Relaxed surfaces of Nb5N6 (P63/mcm)

Miller indices refer to the conventional cell with roughly a = 5.2 Å, c = 10.4 Å. A slab's termination, or an adsorbate's site, needn't be the most stable one. Unless it was free, the lattice is the bulk crystal's, which may come from another functional.

A (10-12) slab with H added as an adsorbate (HN72Nb60), relaxed in RPBE with the first 68 atoms held:
133
Lattice="10.5058 0 0 0 13.8613 0 0 0 24.4208" pbc="T T F"
N 1.017 2.011 6.193
N 6.27 2.011 6.193
N 1.609 8.942 6.193
N 6.862 8.942 6.193
Nb 1.697 0.098 6.617
Nb 6.95 0.098 6.617
N 1.865 5.01 6.633
N 7.118 5.01 6.633
Nb 0.929 7.029 6.617
Nb 6.182 7.029 6.617
N 0.762 11.941 6.633
N 6.015 11.941 6.633
Nb 2.448 3.085 7.041
Nb 7.701 3.085 7.041
Nb 0.178 10.016 7.041
Nb 5.431 10.016 7.041
N 3.46 0.951 7.089
N 8.713 0.951 7.089
N 4.419 7.882 7.089
N 9.672 7.882 7.089
Nb 3.528 5.946 7.656
Nb 8.781 5.946 7.656
Nb 4.351 12.877 7.656
Nb 9.604 12.877 7.656
N 4.361 3.896 7.783
N 9.613 3.896 7.783
N 3.519 10.827 7.783
N 8.772 10.827 7.783
Nb 5.093 1.849 7.932
Nb 10.346 1.849 7.932
Nb 2.786 8.779 7.932
Nb 8.039 8.779 7.932
N 0.908 0.037 8.46
N 6.161 0.037 8.46
N 1.718 6.968 8.46
N 6.971 6.968 8.46
Nb 0.83 4.963 8.661
Nb 6.083 4.963 8.661
Nb 1.796 11.894 8.661
Nb 7.049 11.894 8.661
N 1.693 2.968 8.863
N 6.946 2.968 8.863
N 0.934 9.899 8.863
N 6.187 9.899 8.863
N 4.353 5.88 9.606
N 9.606 5.88 9.606
N 3.526 12.81 9.606
N 8.779 12.81 9.606
Nb 3.492 3.889 9.845
Nb 8.745 3.889 9.845
Nb 4.388 10.82 9.845
Nb 9.64 10.82 9.845
N 4.418 1.935 10.066
N 9.671 1.935 10.066
N 3.461 8.866 10.066
N 8.714 8.866 10.066
Nb 5.246 0.001 10.316
Nb 10.499 0.001 10.316
Nb 2.633 6.932 10.316
Nb 7.886 6.932 10.316
N 1.719 4.95 10.657
N 6.972 4.95 10.657
N 0.908 11.88 10.657
N 6.161 11.88 10.657
Nb 0.912 2.931 10.96
Nb 6.165 2.931 10.96
Nb 1.714 9.862 10.96
Nb 6.967 9.862 10.96
N 1.718 0.91 11.26
N 6.971 0.915 11.266
N 0.907 7.84 11.258
N 6.157 7.843 11.266
Nb 5.245 5.872 11.593
Nb 10.496 5.874 11.599
Nb 2.633 12.796 11.604
Nb 7.887 12.797 11.606
N 4.42 3.928 11.845
N 9.678 3.934 11.86
N 3.461 10.855 11.856
N 8.713 10.857 11.854
Nb 3.491 1.972 12.066
Nb 8.745 1.98 12.08
Nb 4.39 8.898 12.08
Nb 9.638 8.899 12.078
N 3.529 6.911 12.332
N 8.772 6.909 12.321
N 4.353 13.846 12.315
N 9.605 13.848 12.315
N 1.689 2.894 13.042
N 0.931 9.828 13.048
N 6.948 2.902 13.061
N 6.189 9.823 13.063
Nb 0.828 0.901 13.257
Nb 6.083 0.907 13.261
Nb 1.79 7.829 13.258
Nb 7.044 7.826 13.266
N 0.893 5.825 13.486
N 6.122 5.844 13.467
N 1.715 12.76 13.461
N 6.965 12.764 13.459
Nb 5.093 3.996 13.979
Nb 10.3 4.011 14.004
Nb 2.794 10.961 13.991
Nb 8.022 10.953 13.986
N 4.349 1.968 14.132
N 9.614 1.973 14.144
N 3.527 8.91 14.127
N 8.767 8.901 14.129
Nb 9.603 6.849 14.286
Nb 4.307 6.866 14.324
Nb 3.522 13.793 14.266
Nb 8.778 13.786 14.264
N 3.423 4.837 14.692
Nb 2.448 2.8 14.846
N 8.686 4.912 14.846
N 9.668 11.849 14.828
N 4.413 11.857 14.834
Nb 7.687 2.797 14.894
Nb 0.165 9.733 14.861
Nb 5.44 9.691 14.892
N 1.85 0.867 15.288
N 7.117 0.861 15.29
Nb 1.777 5.825 15.333
Nb 6.923 5.785 15.321
N 0.734 7.794 15.266
N 6.057 7.798 15.3
Nb 0.927 12.706 15.303
Nb 6.179 12.705 15.303
N 1.005 3.92 15.679
N 6.238 3.855 15.726
N 1.612 10.785 15.714
N 6.85 10.794 15.737
H 3.24 6.94 16.06

A (10-12) slab with H added as an adsorbate (HN72Nb60), relaxed in RPBE with the first 68 atoms held:
133
Lattice="10.5058 0 0 0 13.8613 0 0 0 24.4208" pbc="T T F"
N 1.017 2.011 6.193
N 6.27 2.011 6.193
N 1.609 8.942 6.193
N 6.862 8.942 6.193
Nb 1.697 0.098 6.617
Nb 6.95 0.098 6.617
N 1.865 5.01 6.633
N 7.118 5.01 6.633
Nb 0.929 7.029 6.617
Nb 6.182 7.029 6.617
N 0.762 11.941 6.633
N 6.015 11.941 6.633
Nb 2.448 3.085 7.041
Nb 7.701 3.085 7.041
Nb 0.178 10.016 7.041
Nb 5.431 10.016 7.041
N 3.46 0.951 7.089
N 8.713 0.951 7.089
N 4.419 7.882 7.089
N 9.672 7.882 7.089
Nb 3.528 5.946 7.656
Nb 8.781 5.946 7.656
Nb 4.351 12.877 7.656
Nb 9.604 12.877 7.656
N 4.361 3.896 7.783
N 9.613 3.896 7.783
N 3.519 10.827 7.783
N 8.772 10.827 7.783
Nb 5.093 1.849 7.932
Nb 10.346 1.849 7.932
Nb 2.786 8.779 7.932
Nb 8.039 8.779 7.932
N 0.908 0.037 8.46
N 6.161 0.037 8.46
N 1.718 6.968 8.46
N 6.971 6.968 8.46
Nb 0.83 4.963 8.661
Nb 6.083 4.963 8.661
Nb 1.796 11.894 8.661
Nb 7.049 11.894 8.661
N 1.693 2.968 8.863
N 6.946 2.968 8.863
N 0.934 9.899 8.863
N 6.187 9.899 8.863
N 4.353 5.88 9.606
N 9.606 5.88 9.606
N 3.526 12.81 9.606
N 8.779 12.81 9.606
Nb 3.492 3.889 9.845
Nb 8.745 3.889 9.845
Nb 4.388 10.82 9.845
Nb 9.64 10.82 9.845
N 4.418 1.935 10.066
N 9.671 1.935 10.066
N 3.461 8.866 10.066
N 8.714 8.866 10.066
Nb 5.246 0.001 10.316
Nb 10.499 0.001 10.316
Nb 2.633 6.932 10.316
Nb 7.886 6.932 10.316
N 1.719 4.95 10.657
N 6.972 4.95 10.657
N 0.908 11.88 10.657
N 6.161 11.88 10.657
Nb 0.912 2.931 10.96
Nb 6.165 2.931 10.96
Nb 1.714 9.862 10.96
Nb 6.967 9.862 10.96
N 1.716 0.916 11.264
N 6.968 0.908 11.264
N 0.908 7.839 11.266
N 6.159 7.841 11.26
Nb 5.247 5.865 11.605
Nb 10.495 5.855 11.601
Nb 2.638 12.781 11.58
Nb 7.886 12.794 11.612
N 4.42 3.927 11.855
N 9.666 3.924 11.858
N 3.457 10.867 11.858
N 8.713 10.859 11.851
Nb 3.487 1.97 12.078
Nb 8.74 1.97 12.077
Nb 4.388 8.898 12.072
Nb 9.642 8.907 12.075
N 3.523 6.911 12.314
N 8.783 6.915 12.317
N 4.343 13.835 12.319
N 9.604 13.842 12.321
N 1.686 2.904 13.053
N 6.942 2.886 13.057
N 0.93 9.824 13.05
N 6.18 9.825 13.051
Nb 0.816 0.916 13.257
Nb 6.074 0.89 13.262
Nb 1.8 7.837 13.261
Nb 7.046 7.828 13.259
N 1.719 12.8 13.425
N 0.905 5.835 13.458
N 6.163 5.821 13.462
N 6.967 12.751 13.464
Nb 5.085 4.008 13.988
Nb 10.347 4.027 13.992
Nb 8.022 10.932 13.99
Nb 2.676 10.965 14
N 4.355 1.966 14.139
N 9.601 1.964 14.139
N 3.511 8.895 14.123
N 8.777 8.905 14.143
Nb 4.348 6.842 14.262
Nb 9.61 6.86 14.272
Nb 3.514 13.78 14.281
Nb 8.787 13.762 14.276
N 3.455 4.903 14.824
N 8.716 4.918 14.834
N 4.39 11.832 14.836
N 9.684 11.817 14.821
Nb 2.44 2.776 14.877
Nb 7.696 2.763 14.876
Nb 0.132 9.71 14.867
Nb 5.39 9.717 14.856
N 1.857 0.832 15.265
N 7.115 0.846 15.284
Nb 1.696 5.769 15.302
Nb 6.955 5.773 15.303
N 0.77 7.784 15.303
N 5.999 7.791 15.284
Nb 0.954 12.645 15.293
Nb 6.15 12.681 15.3
N 1.015 3.849 15.734
N 6.273 3.861 15.72
N 6.844 10.777 15.716
N 1.618 10.692 15.981
H 2.068 10.356 16.838

A (10-12) slab with OH added as an adsorbate (HN72Nb60O), relaxed in RPBE with the first 68 atoms held:
134
Lattice="10.5058 0 0 0 13.8613 0 0 0 24.4208" pbc="T T F"
N 1.017 2.011 6.193
N 6.27 2.011 6.193
N 1.609 8.942 6.193
N 6.862 8.942 6.193
Nb 1.697 0.098 6.617
Nb 6.95 0.098 6.617
N 1.865 5.01 6.633
N 7.118 5.01 6.633
Nb 0.929 7.029 6.617
Nb 6.182 7.029 6.617
N 0.762 11.941 6.633
N 6.015 11.941 6.633
Nb 2.448 3.085 7.041
Nb 7.701 3.085 7.041
Nb 0.178 10.016 7.041
Nb 5.431 10.016 7.041
N 3.46 0.951 7.089
N 8.713 0.951 7.089
N 4.419 7.882 7.089
N 9.672 7.882 7.089
Nb 3.528 5.946 7.656
Nb 8.781 5.946 7.656
Nb 4.351 12.877 7.656
Nb 9.604 12.877 7.656
N 4.361 3.896 7.783
N 9.613 3.896 7.783
N 3.519 10.827 7.783
N 8.772 10.827 7.783
Nb 5.093 1.849 7.932
Nb 10.346 1.849 7.932
Nb 2.786 8.779 7.932
Nb 8.039 8.779 7.932
N 0.908 0.037 8.46
N 6.161 0.037 8.46
N 1.718 6.968 8.46
N 6.971 6.968 8.46
Nb 0.83 4.963 8.661
Nb 6.083 4.963 8.661
Nb 1.796 11.894 8.661
Nb 7.049 11.894 8.661
N 1.693 2.968 8.863
N 6.946 2.968 8.863
N 0.934 9.899 8.863
N 6.187 9.899 8.863
N 4.353 5.88 9.606
N 9.606 5.88 9.606
N 3.526 12.81 9.606
N 8.779 12.81 9.606
Nb 3.492 3.889 9.845
Nb 8.745 3.889 9.845
Nb 4.388 10.82 9.845
Nb 9.64 10.82 9.845
N 4.418 1.935 10.066
N 9.671 1.935 10.066
N 3.461 8.866 10.066
N 8.714 8.866 10.066
Nb 5.246 0.001 10.316
Nb 10.499 0.001 10.316
Nb 2.633 6.932 10.316
Nb 7.886 6.932 10.316
N 1.719 4.95 10.657
N 6.972 4.95 10.657
N 0.908 11.88 10.657
N 6.161 11.88 10.657
Nb 0.912 2.931 10.96
Nb 6.165 2.931 10.96
Nb 1.714 9.862 10.96
Nb 6.967 9.862 10.96
N 1.718 0.91 11.261
N 6.971 0.916 11.265
N 0.907 7.839 11.258
N 6.155 7.843 11.267
Nb 5.243 5.873 11.594
Nb 10.496 5.877 11.602
Nb 2.634 12.795 11.604
Nb 7.887 12.8 11.605
N 4.424 3.927 11.847
N 9.677 3.935 11.857
N 3.461 10.854 11.859
N 8.714 10.858 11.852
Nb 3.492 1.973 12.067
Nb 8.746 1.98 12.079
Nb 4.389 8.896 12.083
Nb 9.64 8.899 12.078
N 3.532 6.907 12.338
N 8.771 6.91 12.32
N 4.353 13.846 12.315
N 9.606 13.848 12.315
N 1.688 2.894 13.038
N 0.934 9.826 13.05
N 6.946 2.903 13.06
N 6.192 9.827 13.055
Nb 0.828 0.902 13.257
Nb 6.082 0.908 13.259
Nb 1.791 7.823 13.259
Nb 7.047 7.829 13.267
N 0.888 5.815 13.481
N 6.114 5.857 13.472
N 1.719 12.764 13.461
N 6.967 12.765 13.458
Nb 5.085 4.004 13.982
Nb 10.298 4.013 14.006
Nb 2.793 10.967 13.994
Nb 8.03 10.956 13.981
N 4.351 1.969 14.132
N 9.612 1.972 14.142
N 3.531 8.907 14.138
N 8.769 8.903 14.128
Nb 9.602 6.848 14.287
Nb 4.313 6.871 14.349
Nb 3.521 13.798 14.268
Nb 8.779 13.785 14.264
N 3.41 4.835 14.678
Nb 2.452 2.808 14.838
N 8.68 4.918 14.838
N 9.673 11.849 14.825
N 4.415 11.861 14.836
Nb 7.685 2.796 14.892
Nb 0.164 9.737 14.861
Nb 5.451 9.703 14.882
N 1.849 0.872 15.288
N 7.116 0.862 15.29
Nb 6.92 5.788 15.327
N 0.732 7.789 15.268
N 6.077 7.814 15.294
Nb 0.932 12.704 15.304
Nb 6.182 12.709 15.303
Nb 1.77 5.82 15.352
N 0.988 3.921 15.674
N 6.244 3.854 15.728
N 1.615 10.776 15.722
N 6.858 10.804 15.735
O 3.341 6.823 16.397
H 3.103 7.696 16.754

A (10-12) slab with OH added as an adsorbate (HN72Nb60O), relaxed in RPBE with the first 68 atoms held:
134
Lattice="10.5058 0 0 0 13.8613 0 0 0 24.4208" pbc="T T F"
N 1.017 2.011 6.193
N 6.27 2.011 6.193
N 1.609 8.942 6.193
N 6.862 8.942 6.193
Nb 1.697 0.098 6.617
Nb 6.95 0.098 6.617
N 1.865 5.01 6.633
N 7.118 5.01 6.633
Nb 0.929 7.029 6.617
Nb 6.182 7.029 6.617
N 0.762 11.941 6.633
N 6.015 11.941 6.633
Nb 2.448 3.085 7.041
Nb 7.701 3.085 7.041
Nb 0.178 10.016 7.041
Nb 5.431 10.016 7.041
N 3.46 0.951 7.089
N 8.713 0.951 7.089
N 4.419 7.882 7.089
N 9.672 7.882 7.089
Nb 3.528 5.946 7.656
Nb 8.781 5.946 7.656
Nb 4.351 12.877 7.656
Nb 9.604 12.877 7.656
N 4.361 3.896 7.783
N 9.613 3.896 7.783
N 3.519 10.827 7.783
N 8.772 10.827 7.783
Nb 5.093 1.849 7.932
Nb 10.346 1.849 7.932
Nb 2.786 8.779 7.932
Nb 8.039 8.779 7.932
N 0.908 0.037 8.46
N 6.161 0.037 8.46
N 1.718 6.968 8.46
N 6.971 6.968 8.46
Nb 0.83 4.963 8.661
Nb 6.083 4.963 8.661
Nb 1.796 11.894 8.661
Nb 7.049 11.894 8.661
N 1.693 2.968 8.863
N 6.946 2.968 8.863
N 0.934 9.899 8.863
N 6.187 9.899 8.863
N 4.353 5.88 9.606
N 9.606 5.88 9.606
N 3.526 12.81 9.606
N 8.779 12.81 9.606
Nb 3.492 3.889 9.845
Nb 8.745 3.889 9.845
Nb 4.388 10.82 9.845
Nb 9.64 10.82 9.845
N 4.418 1.935 10.066
N 9.671 1.935 10.066
N 3.461 8.866 10.066
N 8.714 8.866 10.066
Nb 5.246 0.001 10.316
Nb 10.499 0.001 10.316
Nb 2.633 6.932 10.316
Nb 7.886 6.932 10.316
N 1.719 4.95 10.657
N 6.972 4.95 10.657
N 0.908 11.88 10.657
N 6.161 11.88 10.657
Nb 0.912 2.931 10.96
Nb 6.165 2.931 10.96
Nb 1.714 9.862 10.96
Nb 6.967 9.862 10.96
N 1.719 0.915 11.265
N 6.973 0.915 11.261
N 0.908 7.842 11.27
N 6.155 7.842 11.259
Nb 5.247 5.87 11.606
Nb 10.494 5.877 11.584
Nb 2.631 12.796 11.605
Nb 7.888 12.801 11.605
N 8.712 10.859 11.85
N 4.422 3.928 11.854
N 9.68 3.937 11.854
N 3.459 10.854 11.857
Nb 3.496 1.974 12.072
Nb 8.748 1.978 12.076
Nb 4.379 8.9 12.08
Nb 9.64 8.899 12.076
N 3.517 6.905 12.322
N 8.774 6.91 12.319
N 4.354 13.842 12.314
N 9.61 13.849 12.314
N 1.7 2.902 13.047
N 6.948 2.898 13.055
N 0.931 9.821 13.055
N 6.184 9.823 13.054
Nb 0.831 0.908 13.259
Nb 6.086 0.9 13.256
Nb 1.782 7.81 13.286
Nb 7.046 7.822 13.257
N 0.856 5.843 13.507
N 6.157 5.814 13.468
N 1.719 12.763 13.462
N 6.966 12.762 13.459
Nb 5.068 3.996 13.989
Nb 10.32 4.052 14.015
Nb 8.022 10.949 13.977
Nb 2.788 10.953 13.987
N 4.372 1.959 14.137
N 9.616 1.975 14.132
N 3.511 8.893 14.144
N 8.755 8.91 14.125
Nb 4.347 6.838 14.266
Nb 9.575 6.87 14.294
Nb 3.524 13.791 14.266
Nb 8.78 13.781 14.26
N 4.415 11.849 14.831
N 9.67 11.851 14.824
Nb 2.463 2.814 14.85
Nb 7.703 2.791 14.871
N 3.463 4.882 14.853
N 8.694 4.923 14.853
Nb 5.425 9.704 14.875
Nb 0.152 9.756 14.861
N 0.697 7.803 15.228
N 1.867 0.874 15.28
N 7.124 0.862 15.28
Nb 6.935 5.778 15.318
N 6.003 7.782 15.289
Nb 0.932 12.705 15.304
Nb 6.179 12.699 15.303
Nb 1.773 5.799 15.494
N 0.976 3.868 15.652
N 6.254 3.857 15.708
N 1.608 10.78 15.723
N 6.853 10.785 15.724
O 2.064 6.359 17.335
H 1.86 7.235 17.694
